Relaxed crystal structures

Sr2CdO2Cl2 (C2/m), relaxed in r2SCAN:
{"group": "C2/m", "cell": {"a": 12.227, "b": 3.958, "c": 7.392, "beta": 121.86}, "sites": [["Sr", "4i", 0.1982, 0, 0.7538], ["Cd", "2a", 0, 0, 0], ["O", "4i", 0.183, 0, 0.0683], ["Cl", "4i", 0.4228, 0, 0.6385]]}

Sr2WRe2O12 (Pba2), relaxed in r2SCAN:
{"group": "Pba2", "cell": {"a": 11.05, "b": 11.071, "c": 11.022}, "sites": [["Sr", "4c", 0.1901, 0.4975, 0.741], ["Sr", "4c", 0.495, 0.3102, 0.2378], ["Re", "4c", 0.2107, 0.4927, 0.349], ["Re", "4c", 0.0012, 0.2113, 0.6294], ["W", "4c", 0.2452, 0.2458, -0.0109], ["O", "4c", 0.1981, 0.4964, 0.505], ["O", "4c", 0.4846, 0.3007, 0.4742], ["O", "4c", 0.1368, 0.0031, 0.3104], ["O", "4c", 0.4959, 0.1365, 0.6689], ["O", "4c", 0.139, 0.151, 0.6702], ["O", "4c", 0.1524, 0.3573, 0.2988], ["O", "4c", 0.3849, 0.3671, 0.6975], ["O", "4c", 0.3693, 0.112, 0.2889], ["O", "4c", 0.1395, 0.1687, 0.0822], ["O", "4c", 0.3255, 0.1402, 0.8985], ["O", "4c", 0.3467, 0.3263, 0.0844], ["O", "4c", 0.1678, 0.3469, 0.891]]}

Sr4Re7O28Br (P-4), no spin, relaxed in r2SCAN:
{"group": "P-4", "cell": {"a": 9.47, "c": 9.664}, "sites": [["Sr", "4h", 0.2478, 0.2457, 0.2474], ["Br", "1a", 0, 0, 0], ["Re", "2g", 0, 0.5, 0], ["Re", "1c", 0.5, 0.5, 0], ["Re", "1b", 0, 0, 0.5], ["Re", "2g", 0, 0.5, 0.4991], ["Re", "1d", 0.5, 0.5, 0.5], ["O", "4h", 0.3648, 0.061, 0.1027], ["O", "4h", 0.4366, 0.8649, 0.897], ["O", "4h", 0.4453, 0.3616, 0.1032], ["O", "4h", 0.1377, 0.0556, 0.3965], ["O", "4h", 0.4462, 0.1385, 0.3975], ["O", "4h", 0.361, 0.9466, 0.6041], ["O", "4h", 0.3629, 0.4418, 0.3968]]}

Sr4Re7O28Br (P2), no spin, relaxed in r2SCAN:
{"group": "P2", "cell": {"a": 9.388, "b": 9.867, "c": 9.524, "beta": 94.93}, "sites": [["Sr", "2e", 0.2311, 0, 0.7634], ["Sr", "2e", 0.2737, 0.4944, 0.271], ["Re", "1a", 0, 0.2531, 0], ["Re", "1a", 0, 0.7416, 0], ["Re", "1b", 0, 0.2586, 0.5], ["Re", "1b", 0, 0.7348, 0.5], ["Re", "1c", 0.5, 0.2575, 0], ["Re", "1c", 0.5, 0.7379, 0], ["Re", "1d", 0.5, 0.1879, 0.5], ["O", "2e", 0.0497, 0.8442, 0.8653], ["O", "2e", 0.0503, 0.1564, 0.6432], ["O", "2e", 0.0697, 0.635, 0.3734], ["O", "2e", 0.0633, 0.3532, 0.1404], ["O", "2e", 0.1363, 0.1503, 0.951], ["O", "2e", 0.1347, 0.8363, 0.5766], ["O", "2e", 0.1423, 0.3584, 0.4621], ["O", "2e", 0.1413, 0.6408, 0.0635], ["O", "2e", 0.3612, 0.8406, 0.9324], ["O", "2e", 0.3688, 0.0868, 0.563], ["O", "2e", 0.3682, 0.3583, 0.0606], ["O", "2e", 0.4281, 0.1554, 0.8646], ["O", "2e", 0.4242, 0.2887, 0.3661], ["O", "2e", 0.4449, 0.6386, 0.1334], ["Br", "1d", 0.5, 0.6127, 0.5]]}

Cs2Sr2W3O12 (P213), relaxed in r2SCAN:
{"group": "P2_13", "cell": {"a": 11.959}, "sites": [["Cs", "4a", 0.072, 0.072, 0.072], ["Cs", "4a", 0.308, 0.308, 0.308], ["Sr", "4a", 0.5819, 0.5819, 0.5819], ["Sr", "4a", 0.8484, 0.8484, 0.8484], ["W", "12b", 0.6247, 0.4698, 0.2657], ["O", "12b", 0.665, 0.5245, 0.3984], ["O", "12b", 0.7429, 0.4655, 0.1769], ["O", "12b", 0.5675, 0.3328, 0.2812], ["O", "12b", 0.5255, 0.5594, 0.2014]]}

Sr2Re3O12I (P-1), no spin, relaxed in r2SCAN:
{"group": "P-1", "cell": {"a": 9.712, "b": 6.228, "c": 12.218, "alpha": 81.3, "beta": 84.27, "gamma": 84.03}, "sites": [["Sr", "2i", 0.2064, 0.2706, 0.1153], ["Sr", "2i", 0.7442, 0.3447, 0.3731], ["I", "2i", 0.1457, 0.7218, 0.9124], ["Re", "2i", 0.4955, 0.7378, 0.155], ["Re", "2i", 0.0183, 0.7897, 0.3404], ["Re", "2i", 0.3607, 0.19, 0.4051], ["O", "2i", 0.3994, 0.9779, 0.1786], ["O", "2i", 0.3839, 0.5446, 0.1441], ["O", "2i", 0.6051, 0.7827, 0.0351], ["O", "2i", 0.595, 0.6518, 0.2652], ["O", "2i", 0.8904, -0.0167, 0.3805], ["O", "2i", 0.9424, 0.5732, 0.305], ["O", "2i", 0.1171, 0.6958, 0.4503], ["O", "2i", 0.1197, 0.9028, 0.2266], ["O", "2i", 0.3417, 0.3573, 0.5068], ["O", "2i", 0.361, -0.0798, 0.4651], ["O", "2i", 0.5166, 0.2259, 0.3272], ["O", "2i", 0.2233, 0.2609, 0.3224]]}

Sr2Re3O12Cl (P-1), relaxed in r2SCAN:
{"group": "P-1", "cell": {"a": 9.346, "b": 6.707, "c": 11.613, "alpha": 76.66, "beta": 82.9, "gamma": 81.61}, "sites": [["Sr", "2i", 0.1897, 0.2924, 0.0956], ["Sr", "2i", 0.7334, 0.3795, 0.3822], ["Cl", "2i", 0.1265, 0.5891, 0.8714], ["Re", "2i", 0.4464, 0.7092, 0.1522], ["Re", "2i", 0.0085, 0.8435, 0.3289], ["Re", "2i", 0.3649, 0.1666, 0.3968], ["O", "2i", 0.3787, 0.9673, 0.1274], ["O", "2i", 0.3043, 0.5645, 0.1629], ["O", "2i", 0.5711, 0.6659, 0.0359], ["O", "2i", 0.5325, 0.6451, 0.2815], ["O", "2i", 0.8964, 1.0309, 0.3882], ["O", "2i", 0.909, 0.6475, 0.3265], ["O", "2i", 0.1488, 0.7388, 0.4165], ["O", "2i", 0.0739, 0.9508, 0.1855], ["O", "2i", 0.336, 0.3384, 0.4899], ["O", "2i", 0.3865, 0.9119, 0.4744], ["O", "2i", 0.5159, 0.2179, 0.2984], ["O", "2i", 0.2144, 0.1985, 0.318]]}

Rb2SrHfO4 (I-4), relaxed in r2SCAN:
{"group": "I-4", "cell": {"a": 6.271, "c": 8.965}, "sites": [["Sr", "2a", 0, 0, 0], ["Hf", "2c", 0, 0.5, 0.25], ["Rb", "2b", 0, 0, 0.5], ["Rb", "2d", 0, 0.5, 0.75], ["O", "8g", 0.1563, 0.2885, 0.1322]]}

Sr4Re7O28Cl (P1), relaxed in r2SCAN:
{"group": "P1", "cell": {"a": 9.815, "b": 6.315, "c": 12.694, "alpha": 82.93, "beta": 81.94, "gamma": 85.15}, "sites": [["Sr", "1a", 0.22, 0.2, 0.122], ["Sr", "1a", 0.7464, 0.7495, 0.8266], ["Sr", "1a", 0.7639, 0.3032, 0.3373], ["Sr", "1a", 0.2503, 0.6463, 0.6046], ["Cl", "1a", 0.9177, 0.2129, 0.1351], ["Re", "1a", 0.1203, 0.7558, 0.9212], ["O", "1a", 0.172, 0.9554, -0.0157], ["O", "1a", 0.1771, 0.5115, 0.9811], ["O", "1a", 0.9424, 0.7663, 0.9278], ["O", "1a", 0.1915, 0.7845, 0.7881], ["Re", "1a", 0.5107, 0.6908, 0.1292], ["O", "1a", 0.3892, 0.5053, 0.1376], ["O", "1a", 0.4291, 0.9311, 0.1625], ["O", "1a", 0.5945, 0.7271, -0.0011], ["O", "1a", 0.629, 0.6033, 0.2158], ["Re", "1a", 0.4827, 0.2587, 0.824], ["O", "1a", 0.6085, 0.4403, 0.811], ["O", "1a", 0.5582, 0.0204, 0.7811], ["O", "1a", 0.4164, 0.2115, 0.9565], ["O", "1a", 0.3531, 0.3559, 0.749], ["Re", "1a", 0.0316, 0.7528, 0.3434], ["O", "1a", 0.9097, 0.9505, 0.3842], ["O", "1a", 0.9514, 0.5545, 0.2992], ["O", "1a", 0.1141, 0.6437, 0.451], ["O", "1a", 0.1503, 0.8543, 0.2406], ["Re", "1a", 0.973, 0.2021, 0.6288], ["O", "1a", 0.102, 0.0177, 0.5847], ["O", "1a", 0.0448, 0.4127, 0.6722], ["O", "1a", 0.88, 0.2961, 0.5257], ["O", "1a", 0.8663, 0.0811, 0.7357], ["Re", "1a", 0.3662, 0.1725, 0.3971], ["O", "1a", 0.3478, 0.3332, 0.4998], ["O", "1a", 0.3638, 0.905, 0.4477], ["O", "1a", 0.5191, 0.2157, 0.3155], ["O", "1a", 0.232, 0.2391, 0.3218], ["Re", "1a", 0.6458, 0.7813, 0.5472], ["O", "1a", 0.6748, 0.6238, 0.4437], ["O", "1a", 0.6354, 0.0494, 0.4989], ["O", "1a", 0.4941, 0.7173, 0.6262], ["O", "1a", 0.7777, 0.7295, 0.6267]]}

Sr2LuTaO6 (P21/c), relaxed in r2SCAN:
{"group": "P2_1/n", "cell": {"a": 5.775, "b": 5.825, "c": 8.187, "beta": 89.86}, "sites": [["Sr", "4e", 0.9932, 0.5318, 0.2501], ["Ta", "2a", 0, 0, 0], ["Lu", "2d", 0, 0, 0.5], ["O", "4e", 0.0741, 0.981, 0.2373], ["O", "4e", 0.7271, 0.7974, 0.0379], ["O", "4e", 0.2006, 0.7261, 0.9597]]}

Sr4Re7O28Cl (P1), no spin, relaxed in r2SCAN:
{"group": "P1", "cell": {"a": 9.806, "b": 6.326, "c": 12.67, "alpha": 82.94, "beta": 81.75, "gamma": 84.96}, "sites": [["Sr", "1a", 0.22, 0.2, 0.122], ["Sr", "1a", 0.7483, 0.7468, 0.8275], ["Sr", "1a", 0.7641, 0.3015, 0.3378], ["Sr", "1a", 0.2518, 0.6428, 0.6042], ["Cl", "1a", 0.9176, 0.2149, 0.1338], ["Re", "1a", 0.1204, 0.7572, 0.9216], ["O", "1a", 0.1733, -0.0406, 0.982], ["O", "1a", 0.179, 0.5151, -0.0174], ["O", "1a", 0.9421, 0.7669, -0.0692], ["O", "1a", 0.1892, 0.7818, 0.7875], ["Re", "1a", 0.5103, 0.6885, 0.1304], ["O", "1a", 0.3885, 0.5038, 0.1399], ["O", "1a", 0.4287, 0.9294, 0.1631], ["O", "1a", 0.5941, 0.7226, -0.0005], ["O", "1a", 0.6288, 0.602, 0.217], ["Re", "1a", 0.4851, 0.2579, 0.8245], ["O", "1a", 0.6116, 0.4382, 0.8106], ["O", "1a", 0.5604, 1.0189, 0.7822], ["O", "1a", 0.4186, 0.213, 0.9575], ["O", "1a", 0.3554, 0.3548, 0.7494], ["Re", "1a", 0.0323, 0.7505, 0.3422], ["O", "1a", 0.9095, 0.9474, 0.3834], ["O", "1a", 0.9527, 0.5502, 0.2998], ["O", "1a", 0.117, 0.644, 0.4492], ["O", "1a", 0.1492, 0.8519, 0.2377], ["Re", "1a", 0.9748, 0.1986, 0.6285], ["O", "1a", 0.1042, 1.0153, 0.583], ["O", "1a", 0.0464, 0.4092, 0.6713], ["O", "1a", 0.8802, 0.2926, 0.5262], ["O", "1a", 0.8694, 1.0769, 0.7364], ["Re", "1a", 0.3674, 0.1673, 0.3972], ["O", "1a", 0.3483, 0.3276, 0.5003], ["O", "1a", 0.3673, 0.9, 0.4475], ["O", "1a", 0.52, 0.2128, 0.3148], ["O", "1a", 0.2322, 0.2321, 0.3226], ["Re", "1a", 0.6464, 0.7803, 0.548], ["O", "1a", 0.6753, 0.6219, 0.4446], ["O", "1a", 0.6355, 0.0478, 0.4992], ["O", "1a", 0.4947, 0.717, 0.628], ["O", "1a", 0.7789, 0.729, 0.6269]]}

Sr4Re7O28Cl (P2), relaxed in r2SCAN:
{"group": "P2", "cell": {"a": 9.338, "b": 9.912, "c": 9.479, "beta": 96.01}, "sites": [["Sr", "2e", 0.2282, 0, 0.766], ["Sr", "2e", 0.2794, 0.493, 0.2762], ["Re", "1a", 0, 0.2538, 0], ["Re", "1a", 0, 0.7404, 0], ["Re", "1b", 0, 0.2603, 0.5], ["Re", "1b", 0, 0.7313, 0.5], ["Re", "1c", 0.5, 0.2607, 0], ["Re", "1c", 0.5, 0.7362, 0], ["Re", "1d", 0.5, 0.1776, 0.5], ["O", "2e", 0.0472, 0.8428, 0.8646], ["O", "2e", 0.0486, 0.1581, 0.645], ["O", "2e", 0.0703, 0.6322, 0.3742], ["O", "2e", 0.0641, 0.3535, 0.1421], ["O", "2e", 0.137, 0.1511, 0.9534], ["O", "2e", 0.1359, 0.8324, 0.5793], ["O", "2e", 0.1442, 0.3595, 0.4668], ["O", "2e", 0.1432, 0.6401, 0.0643], ["O", "2e", 0.3583, 0.839, 0.9355], ["O", "2e", 0.3701, 0.0769, 0.5649], ["O", "2e", 0.369, 0.3612, 0.0614], ["O", "2e", 0.4249, 0.1591, 0.8639], ["O", "2e", 0.4196, 0.2777, 0.3659], ["O", "2e", 0.4506, 0.6378, 0.1363], ["Cl", "1d", 0.5, 0.5852, 0.5]]}

Sr4Re7O28Cl (P1), relaxed in r2SCAN:
{"group": "P1", "cell": {"a": 10.582, "b": 5.809, "c": 12.817, "alpha": 84.07, "beta": 89.6, "gamma": 89.51}, "sites": [["Sr", "1a", 0.25, 0.2, 0.124], ["Sr", "1a", 0.7645, 0.8405, 0.8691], ["Sr", "1a", 0.7575, 0.3096, 0.3877], ["Sr", "1a", 0.2655, 0.7177, 0.6165], ["Cl", "1a", 0.3451, 0.7125, 0.1691], ["Re", "1a", 0.142, 0.7561, 0.9075], ["O", "1a", 0.1407, 0.9679, -0.008], ["O", "1a", 0.215, 0.5102, 0.9643], ["O", "1a", 0.9874, 0.6925, 0.8771], ["O", "1a", 0.2249, 0.8561, 0.795], ["Re", "1a", 0.8533, 0.3244, 0.0837], ["O", "1a", 0.8214, 0.1396, 0.9898], ["O", "1a", 0.7887, 0.5932, 0.0441], ["O", "1a", 0.0136, 0.3511, 0.0983], ["O", "1a", 0.7856, 0.2158, 0.2016], ["Re", "1a", 0.4872, 0.3198, 0.8569], ["O", "1a", 0.577, 0.5611, 0.8732], ["O", "1a", 0.5856, 0.1118, 0.8104], ["O", "1a", 0.4259, 0.2094, 0.9765], ["O", "1a", 0.3678, 0.3905, 0.7682], ["Re", "1a", 0.0123, 0.7969, 0.3536], ["O", "1a", 0.902, 0.9656, 0.4123], ["O", "1a", 0.934, 0.5616, 0.312], ["O", "1a", 0.1263, 0.7058, 0.4444], ["O", "1a", 0.0772, 0.9557, 0.2466], ["Re", "1a", 0.9902, 0.2449, 0.6464], ["O", "1a", 0.0799, 0.0204, 0.6066], ["O", "1a", 0.0909, 0.4526, 0.6848], ["O", "1a", 0.9015, 0.3652, 0.5418], ["O", "1a", 0.8929, 0.1447, 0.7497], ["Re", "1a", 0.3827, 0.2727, 0.4075], ["O", "1a", 0.3724, 0.5179, 0.4722], ["O", "1a", 0.3667, 1.0393, 0.5014], ["O", "1a", 0.5281, 0.2575, 0.3457], ["O", "1a", 0.2618, 0.2616, 0.3191], ["Re", "1a", 0.6493, 0.7919, 0.5883], ["O", "1a", 0.6687, 0.6369, 0.4812], ["O", "1a", 0.6601, 0.0841, 0.5476], ["O", "1a", 0.5043, 0.7345, 0.6456], ["O", "1a", 0.7638, 0.7157, 0.6817]]}
